Relaxed surfaces of NiTa2C2 (I4/mmm)

Miller indices refer to the conventional cell with roughly a = 3.1 Å, c = 11.6 Å. A slab's termination, or an adsorbate's site, needn't be the most stable one. Unless it was free, the lattice is the bulk crystal's, which may come from another functional.

A (110) slab (12 C, 6 Ni and 12 Ta atoms), relaxed in r2SCAN:
30
Lattice="4.419 0 0 -2.2095 5.7951 0 0 0 25.9475" pbc="T T F"
C 0 1.87 7.389
C 2.21 3.925 7.389
Ni 0 0 7.561
Ta 2.21 1.854 7.574
Ta 0 3.941 7.574
C 2.21 1.893 9.642
C 0 3.902 9.642
Ta 0 1.715 9.697
Ta 2.21 4.08 9.697
Ni 2.21 0 9.753
Ta 2.21 1.767 11.862
C 0 1.894 11.867
C 2.21 3.901 11.867
Ta 0 4.028 11.862
Ni 0 0 11.969
Ni 2.21 0 13.979
Ta 0 1.767 14.086
C 2.21 1.894 14.081
C 0 3.901 14.081
Ta 2.21 4.028 14.086
Ni 0 0 16.194
Ta 2.21 1.715 16.251
C 0 1.893 16.305
C 2.21 3.902 16.305
Ta 0 4.08 16.251
Ni 2.21 0 18.387
Ta 0 1.854 18.374
Ta 2.21 3.941 18.374
C 2.21 1.87 18.558
C 0 3.925 18.558
